Relaxed structures: Si0.96875Sn0.03125/Si on Si(001)

Each layer is strained to the substrate's lattice, and an alloy is one quasirandom cell.

A superlattice of the two layers (Si95Sn), relaxed in r2SCAN:
96
Lattice="7.682 0 0 0 7.682 0 0 0 32.7647" pbc="T T T"
Si 3.855 0 0.679
Si 7.668 0 0.679
Si 3.843 3.841 0.702
Si 7.68 3.841 0.702
Si 1.921 0 2.004
Si 5.761 0 2.065
Si 1.921 3.841 2.064
Si 5.761 3.841 2.071
Si 1.921 1.887 3.387
Si 5.761 1.918 3.435
Si 1.921 5.795 3.387
Si 5.761 5.764 3.435
Si 0.023 1.895 4.772
Si 3.818 1.895 4.772
Si 0.023 5.787 4.772
Si 3.818 5.787 4.772
Si 0.117 3.841 6.07
Si 3.724 3.841 6.07
Si 0.003 0 6.183
Si 3.838 0 6.183
Si 1.921 3.841 7.542
Si 1.921 0 7.551
Si 5.761 0 7.559
Sn 5.761 3.841 7.55
Si 1.921 1.918 8.919
Si 1.921 5.764 8.919
Si 5.762 1.803 9.03
Si 5.762 5.879 9.03
Si 0.025 1.898 10.329
Si 3.816 1.898 10.329
Si 0.025 5.784 10.329
Si 3.816 5.784 10.329
Si 0.033 0 11.714
Si 3.808 0 11.714
Si 0.002 3.841 11.667
Si 3.839 3.841 11.667
Si 5.762 0 13.037
Si 1.921 3.841 13.037
Si 5.762 3.841 13.03
Si 1.921 0 13.097
Si 1.921 1.934 14.422
Si 5.762 1.923 14.399
Si 1.921 5.748 14.422
Si 5.762 5.759 14.399
Si 3.846 1.926 15.771
Si 7.677 1.926 15.771
Si 3.846 5.756 15.771
Si 7.677 5.756 15.771
Si 3.843 0 17.126
Si 7.68 0 17.126
Si 3.846 3.841 17.136
Si 7.677 3.841 17.136
Si 1.921 0 18.487
Si 5.762 0 18.49
Si 1.921 3.841 18.491
Si 5.762 3.841 18.5
Si 1.921 1.919 19.85
Si 5.762 1.918 19.854
Si 1.921 5.763 19.85
Si 5.762 5.764 19.854
Si 0.001 1.92 21.212
Si 3.84 1.92 21.212
Si 0.001 5.762 21.212
Si 3.84 5.762 21.212
Si 0 0 22.573
Si 3.841 0 22.573
Si 0 3.841 22.572
Si 3.841 3.841 22.572
Si 1.921 0 23.933
Si 5.762 0 23.933
Si 1.921 3.841 23.933
Si 5.762 3.841 23.933
Si 1.921 1.92 25.293
Si 5.762 1.92 25.294
Si 1.921 5.762 25.293
Si 5.762 5.762 25.294
Si 0.001 1.92 26.654
Si 3.84 1.92 26.654
Si 0.001 5.762 26.654
Si 3.84 5.762 26.654
Si 0.001 0 28.016
Si 3.84 0 28.016
Si 0.002 3.841 28.012
Si 3.839 3.841 28.012
Si 1.921 0 29.379
Si 5.761 0 29.375
Si 1.921 3.841 29.376
Si 5.761 3.841 29.366
Si 1.921 1.922 30.74
Si 5.761 1.926 30.729
Si 1.921 5.76 30.74
Si 5.761 5.756 30.729
Si 3.847 1.926 32.095
Si 7.676 1.926 32.095
Si 3.847 5.756 32.095
Si 7.676 5.756 32.095
